Relaxed surfaces of NbSi2 (P6222)

Miller indices refer to the conventional cell with roughly a = 4.8 Å, c = 6.6 Å. A slab's termination, or an adsorbate's site, needn't be the most stable one. Unless it was free, the lattice is the bulk crystal's, which may come from another functional.

A (0001) slab (6 Nb and 12 Si atoms), relaxed in RPBE:
18
Lattice="4.8346 0 0 -2.4173 4.1869 0 0 0 25.8492" pbc="T T F"
Si 1.238 0.723 7.359
Nb -1.209 2.093 7.437
Si 1.179 3.464 7.359
Nb 2.417 0 9.638
Si -0.01 1.322 9.572
Si 2.427 2.864 9.572
Si 3.684 0.678 11.824
Nb 1.209 2.093 11.804
Si -1.267 3.509 11.824
Si 1.151 0.678 14.025
Nb -1.209 2.093 14.045
Si 1.267 3.509 14.025
Nb 2.417 0 16.211
Si 0.01 1.322 16.277
Si 2.408 2.864 16.277
Nb 1.209 2.093 18.412
Si 3.597 0.723 18.491
Si -1.179 3.464 18.491

A (0001) slab with H added as an adsorbate (1 H, 18 Nb and 36 Si atoms), relaxed in RPBE with the first 27 atoms held:
55
Lattice="0 8.3738 0 -7.2519 4.1869 0 0 0 25.8492" pbc="T T F"
Si -3.655 3.464 6.109
Si -6.014 4.91 6.109
Si -1.179 4.91 6.109
Si -6.073 7.651 6.109
Si -1.238 7.651 6.109
Si -3.597 9.097 6.109
Nb -1.209 2.093 6.187
Nb -3.626 6.28 6.187
Nb -6.043 10.467 6.187
Si -0.01 1.322 8.322
Si -2.408 2.864 8.322
Si -2.427 5.509 8.322
Si -4.825 7.051 8.322
Si -4.844 9.696 8.322
Si -7.242 11.238 8.322
Nb -4.835 4.187 8.388
Nb 0 4.187 8.388
Nb -2.417 8.374 8.388
Si -1.151 0.678 10.574
Nb -3.626 2.093 10.554
Si -1.267 3.509 10.574
Si -3.568 4.864 10.574
Nb -6.043 6.28 10.554
Nb -1.209 6.28 10.554
Si -3.684 7.696 10.574
Si -5.985 9.051 10.574
Si -6.101 11.883 10.574
Nb -1.205 2.094 12.797
Si -3.585 3.51 12.792
Si -6.082 4.864 12.794
Si -1.265 4.86 12.772
Nb -3.627 6.283 12.79
Si -5.978 7.69 12.787
Si -1.149 7.702 12.763
Si -3.689 9.055 12.778
Nb -6.044 10.461 12.795
Si -2.426 2.868 15.016
Nb -4.829 4.191 15.035
Nb -0.003 4.188 14.963
Si -7.231 5.506 15.029
Si -2.392 5.517 14.978
Si -0.018 7.052 14.996
Nb -2.407 8.383 14.953
Si -4.835 9.693 15.042
Si -4.822 7.073 15.056
Nb -1.218 6.246 17.124
Si -1.194 0.723 17.242
Nb -3.574 2.068 17.154
Si -1.193 3.413 17.221
Nb -6.062 6.282 17.173
Si -6.04 11.54 17.208
Si -3.612 4.977 17.255
Si -3.464 7.74 17.282
Si -6.087 8.963 17.305
H -4.72 5.353 18.416

A (0001) slab with H added as an adsorbate (1 H, 18 Nb and 36 Si atoms), relaxed in RPBE with the first 27 atoms held:
55
Lattice="0 8.3738 0 -7.2519 4.1869 0 0 0 25.8492" pbc="T T F"
Si -3.655 3.464 6.109
Si -6.014 4.91 6.109
Si -1.179 4.91 6.109
Si -6.073 7.651 6.109
Si -1.238 7.651 6.109
Si -3.597 9.097 6.109
Nb -1.209 2.093 6.187
Nb -3.626 6.28 6.187
Nb -6.043 10.467 6.187
Si -0.01 1.322 8.322
Si -2.408 2.864 8.322
Si -2.427 5.509 8.322
Si -4.825 7.051 8.322
Si -4.844 9.696 8.322
Si -7.242 11.238 8.322
Nb -4.835 4.187 8.388
Nb 0 4.187 8.388
Nb -2.417 8.374 8.388
Si -1.151 0.678 10.574
Nb -3.626 2.093 10.554
Si -1.267 3.509 10.574
Si -3.568 4.864 10.574
Nb -6.043 6.28 10.554
Nb -1.209 6.28 10.554
Si -3.684 7.696 10.574
Si -5.985 9.051 10.574
Si -6.101 11.883 10.574
Nb -1.206 2.093 12.795
Si -3.567 3.509 12.777
Si -6.1 4.86 12.768
Si -1.268 4.865 12.777
Nb -3.629 6.281 12.795
Si -5.986 7.701 12.768
Si -1.154 7.701 12.785
Si -3.681 9.047 12.785
Nb -6.043 10.467 12.796
Si -2.421 2.865 15.023
Nb -4.839 4.187 14.958
Si -7.207 5.535 15.035
Si -2.413 5.509 15.023
Si -4.879 7.026 15.035
Si -0.008 7.061 15.03
Nb -7.247 8.373 14.958
Nb -2.417 8.374 14.991
Si -4.826 9.687 15.03
Nb -3.616 2.088 17.145
Nb -1.219 6.286 17.145
Si -1.187 0.766 17.226
Si -1.213 3.523 17.241
Si -3.622 4.85 17.241
Si -3.648 7.608 17.226
Si -6.099 9.132 17.25
Si -5.987 11.802 17.25
Nb -6.043 6.28 17.357
H -6.043 6.28 19.178

A (11-21) slab (12 Nb and 24 Si atoms), relaxed in RPBE:
36
Lattice="8.2148 0 0 3.9469 7.2045 0 0 0 22.4549" pbc="T T F"
Si 10.559 7.095 7.447
Si 5.027 2.279 7.591
Nb 3.737 4.665 7.587
Si 3.477 0.22 7.781
Si 1.897 2.852 7.856
Nb 8.836 5.184 7.897
Si 4.806 6.899 8.122
Si 6.287 4.45 8.151
Nb 7.637 2.113 8.297
Si 3.781 3.008 9.671
Nb 5.185 0.649 9.761
Si 10.524 5.492 9.792
Nb 1.954 1.132 9.989
Si 7.377 5.904 10.03
Si 8.748 3.643 10.109
Si 6.285 2.981 10.412
Nb 4.833 5.303 10.438
Si 7.69 0.487 10.498
Si 3.682 1.439 12.043
Nb 2.343 3.828 12.017
Si 9.142 6.213 11.957
Si 5.865 6.802 12.346
Si 8.809 1.886 12.425
Nb 7.385 4.349 12.466
Nb 6.256 1.284 12.694
Si 3.39 6.133 12.663
Si 4.862 3.648 12.784
Nb 7.741 7.041 14.158
Si 2.393 2.143 14.304
Si 9.172 4.619 14.333
Nb 0.524 0.261 14.558
Si 5.903 5.226 14.599
Si 7.453 2.575 14.674
Si 4.903 2.206 14.864
Nb 3.43 4.483 14.868
Si 10.183 6.872 15.007

A (11-21) slab with H added as an adsorbate (1 H, 12 Nb and 24 Si atoms), relaxed in RPBE with the first 18 atoms held:
37
Lattice="8.2148 0 0 3.9469 7.2045 0 0 0 22.4549" pbc="T T F"
Si 10.559 7.095 6.197
Si 5.027 2.279 6.341
Nb 3.737 4.665 6.337
Si 3.477 0.22 6.531
Si 1.897 2.852 6.606
Nb 8.836 5.184 6.647
Si 6.287 4.45 6.901
Si 4.806 6.899 6.872
Nb 7.637 2.113 7.047
Si 3.781 3.008 8.421
Nb 5.185 0.649 8.511
Si 10.524 5.492 8.542
Nb 1.954 1.132 8.739
Si 7.377 5.904 8.78
Si 8.748 3.643 8.859
Si 7.69 0.487 9.248
Si 6.285 2.981 9.162
Nb 4.833 5.303 9.188
Nb 2.35 3.841 10.741
Si 9.141 6.212 10.716
Si 3.691 1.423 10.79
Si 5.874 6.797 11.1
Si 8.804 1.898 11.157
Nb 7.38 4.332 11.217
Si 3.402 6.143 11.419
Nb 6.256 1.29 11.456
Si 4.851 3.641 11.513
Si 2.391 2.234 12.945
Nb 7.677 7.071 12.972
Si 9.176 4.628 13.06
Nb 0.598 0.256 13.348
Si 5.895 5.111 13.318
Si 7.453 2.556 13.466
Si 4.89 2.209 13.639
Nb 3.431 4.509 13.611
Si 10.202 6.879 13.75
H 2.353 0.286 14.335

A (11-21) slab with H added as an adsorbate (1 H, 12 Nb and 24 Si atoms), relaxed in RPBE with the first 18 atoms held:
37
Lattice="8.2148 0 0 3.9469 7.2045 0 0 0 22.4549" pbc="T T F"
Si 10.559 7.095 6.197
Si 5.027 2.279 6.341
Nb 3.737 4.665 6.337
Si 3.477 0.22 6.531
Si 1.897 2.852 6.606
Nb 8.836 5.184 6.647
Si 6.287 4.45 6.901
Si 4.806 6.899 6.872
Nb 7.637 2.113 7.047
Si 3.781 3.008 8.421
Nb 5.185 0.649 8.511
Si 10.524 5.492 8.542
Nb 1.954 1.132 8.739
Si 7.377 5.904 8.78
Si 8.748 3.643 8.859
Si 7.69 0.487 9.248
Si 6.285 2.981 9.162
Nb 4.833 5.303 9.188
Si 9.154 6.213 10.703
Si 3.695 1.441 10.788
Nb 2.348 3.829 10.758
Si 5.872 6.8 11.082
Si 8.82 1.894 11.178
Nb 7.386 4.363 11.2
Si 3.404 6.125 11.412
Nb 6.271 1.274 11.48
Si 4.864 3.645 11.55
Nb 7.739 7.023 12.891
Si 2.413 2.13 13.03
Si 9.172 4.568 13.099
Nb 0.514 0.27 13.316
Si 7.34 2.668 13.396
Si 5.904 5.236 13.374
Nb 3.434 4.477 13.626
Si 4.88 2.175 13.657
Si 10.174 6.809 13.727
H 8.148 1.761 14.495

A (10-11) slab (9 Nb and 18 Si atoms), relaxed in RPBE:
27
Lattice="4.8346 0 0 2.4173 7.8511 0 0 0 25.4591" pbc="T T F"
Si 1.245 1.52 7.595
Si 4.832 7.182 8.117
Nb 3.687 1.695 8.641
Si 3.553 4.306 8.667
Nb 2.415 6.588 9.201
Nb 1.18 3.537 9.764
Si 1.284 0.912 9.917
Si 4.842 5.809 10.269
Si 3.568 0.227 10.919
Si 3.566 2.815 10.984
Si 2.406 5.024 11.563
Si 1.255 2.115 12.139
Nb 3.631 7.295 12.131
Nb 4.825 4.322 12.73
Nb 3.631 1.349 13.328
Si 6.09 6.529 13.32
Si 2.406 3.62 13.896
Si 1.151 0.566 14.54
Si 3.566 5.828 14.475
Si 4.842 2.835 15.191
Si 6.119 7.732 15.542
Nb 6.014 5.107 15.695
Nb 2.415 2.056 16.258
Si 3.553 4.337 16.792
Nb 3.687 6.949 16.818
Si 4.832 1.462 17.342
Si 6.08 7.124 17.864

A (10-11) slab with H added as an adsorbate (1 H, 18 Nb and 36 Si atoms), relaxed in RPBE with the first 28 atoms held:
55
Lattice="2.4173 7.8511 0 -9.6692 0 0 0 0 25.4591" pbc="T T F"
Si -8.424 1.52 6.345
Si -3.589 1.52 6.345
Si -4.838 7.182 6.867
Si -0.003 7.182 6.867
Nb -5.983 1.695 7.391
Nb -1.148 1.695 7.391
Si -6.116 4.306 7.417
Si -1.282 4.306 7.417
Nb -7.254 6.588 7.951
Nb -2.42 6.588 7.951
Nb -8.489 3.537 8.514
Nb -3.655 3.537 8.514
Si -8.385 0.912 8.667
Si -3.55 0.912 8.667
Si -4.828 5.809 9.019
Si 0.007 5.809 9.019
Si -6.101 0.227 9.669
Si -1.266 0.227 9.669
Si -6.103 2.815 9.734
Si -1.269 2.815 9.734
Si -7.263 5.024 10.313
Si -2.429 5.024 10.313
Si -8.414 2.115 10.889
Si -3.579 2.115 10.889
Nb -6.038 7.295 10.881
Nb -1.203 7.295 10.881
Nb -4.844 4.322 11.48
Nb -0.01 4.322 11.48
Nb -6.032 1.348 12.074
Nb -1.206 1.349 12.076
Si -3.581 6.527 12.07
Si 1.257 6.53 12.065
Si -7.263 3.614 12.647
Si -2.434 3.617 12.65
Si -6.113 5.819 13.225
Si -1.282 5.825 13.225
Si -8.519 0.564 13.292
Si -3.686 0.571 13.296
Si 0.001 2.83 13.921
Si -4.834 2.825 13.95
Si -3.558 7.729 14.294
Si 1.256 7.707 14.277
Nb -3.662 5.102 14.441
Nb 1.164 5.099 14.422
Nb -2.411 2.057 15.031
Nb -7.281 2.073 15.054
Si -6.109 4.351 15.527
Si -1.298 4.355 15.554
Nb -6.012 6.948 15.556
Nb -1.153 6.954 15.563
Si -4.828 1.484 16.124
Si 0.007 1.46 16.072
H -8.486 2.535 16.599
Si 1.241 7.117 16.617
Si -3.621 7.201 16.626

A (10-11) slab with H added as an adsorbate (1 H, 18 Nb and 36 Si atoms), relaxed in RPBE with the first 28 atoms held:
55
Lattice="2.4173 7.8511 0 -9.6692 0 0 0 0 25.4591" pbc="T T F"
Si -8.424 1.52 6.345
Si -3.589 1.52 6.345
Si -4.838 7.182 6.867
Si -0.003 7.182 6.867
Nb -5.983 1.695 7.391
Nb -1.148 1.695 7.391
Si -6.116 4.306 7.417
Si -1.282 4.306 7.417
Nb -7.254 6.588 7.951
Nb -2.42 6.588 7.951
Nb -8.489 3.537 8.514
Nb -3.655 3.537 8.514
Si -8.385 0.912 8.667
Si -3.55 0.912 8.667
Si -4.828 5.809 9.019
Si 0.007 5.809 9.019
Si -6.101 0.227 9.669
Si -1.266 0.227 9.669
Si -6.103 2.815 9.734
Si -1.269 2.815 9.734
Si -7.263 5.024 10.313
Si -2.429 5.024 10.313
Si -8.414 2.115 10.889
Si -3.579 2.115 10.889
Nb -6.038 7.295 10.881
Nb -1.203 7.295 10.881
Nb -4.844 4.322 11.48
Nb -0.01 4.322 11.48
Nb -6.033 1.361 12.093
Nb -1.204 1.357 12.078
Si -3.585 6.528 12.052
Si 1.256 6.53 12.063
Si -2.439 3.621 12.648
Si -7.26 3.621 12.651
Si -6.104 5.824 13.225
Si -1.271 5.82 13.225
Si -8.521 0.569 13.278
Si -3.677 0.555 13.283
Si 0.018 2.835 13.937
Si -4.833 2.815 14.018
Si -3.584 7.693 14.241
Si 1.295 7.723 14.278
Nb 1.168 5.115 14.432
Nb -3.675 5.091 14.464
Nb -7.276 2.018 15.02
Nb -2.401 2.035 14.99
Si -1.285 4.327 15.522
Si -6.161 4.353 15.531
Nb -1.15 6.939 15.548
Nb -6.012 6.971 15.561
Si -0.001 1.508 16.097
Si -4.771 1.479 16.2
Si -3.599 7.188 16.581
Si 1.214 7.197 16.611
H -4.836 2.171 17.543

A (10-11) slab with H added as an adsorbate (1 H, 18 Nb and 36 Si atoms), relaxed in RPBE with the first 28 atoms held:
55
Lattice="2.4173 7.8511 0 -9.6692 0 0 0 0 25.4591" pbc="T T F"
Si -8.424 1.52 6.345
Si -3.589 1.52 6.345
Si -4.838 7.182 6.867
Si -0.003 7.182 6.867
Nb -5.983 1.695 7.391
Nb -1.148 1.695 7.391
Si -6.116 4.306 7.417
Si -1.282 4.306 7.417
Nb -7.254 6.588 7.951
Nb -2.42 6.588 7.951
Nb -8.489 3.537 8.514
Nb -3.655 3.537 8.514
Si -8.385 0.912 8.667
Si -3.55 0.912 8.667
Si -4.828 5.809 9.019
Si 0.007 5.809 9.019
Si -6.101 0.227 9.669
Si -1.266 0.227 9.669
Si -6.103 2.815 9.734
Si -1.269 2.815 9.734
Si -7.263 5.024 10.313
Si -2.429 5.024 10.313
Si -8.414 2.115 10.889
Si -3.579 2.115 10.889
Nb -6.038 7.295 10.881
Nb -1.203 7.295 10.881
Nb -4.844 4.322 11.48
Nb -0.01 4.322 11.48
Nb -6.042 1.341 12.071
Nb -1.207 1.35 12.081
Si -3.571 6.529 12.073
Si 1.257 6.528 12.068
Si -7.262 3.619 12.629
Si -2.43 3.622 12.643
Si -6.108 5.83 13.229
Si -1.265 5.828 13.231
Si -8.52 0.564 13.294
Si -3.682 0.57 13.301
Si -4.866 2.83 13.9
Si 0.006 2.83 13.935
Si -3.578 7.714 14.315
Si 1.267 7.722 14.304
Nb 1.205 5.098 14.42
Nb -3.643 5.063 14.47
Nb -7.263 2.073 15.009
Nb -2.46 2.139 15.038
Si -6.13 4.347 15.535
Si -1.163 4.347 15.557
Nb -1.156 6.934 15.58
Nb -5.986 6.952 15.58
H -3.374 3.598 15.907
Si -4.872 1.393 16.069
Si -0.017 1.464 16.095
Si -3.58 7.002 16.635
Si 1.252 7.104 16.624
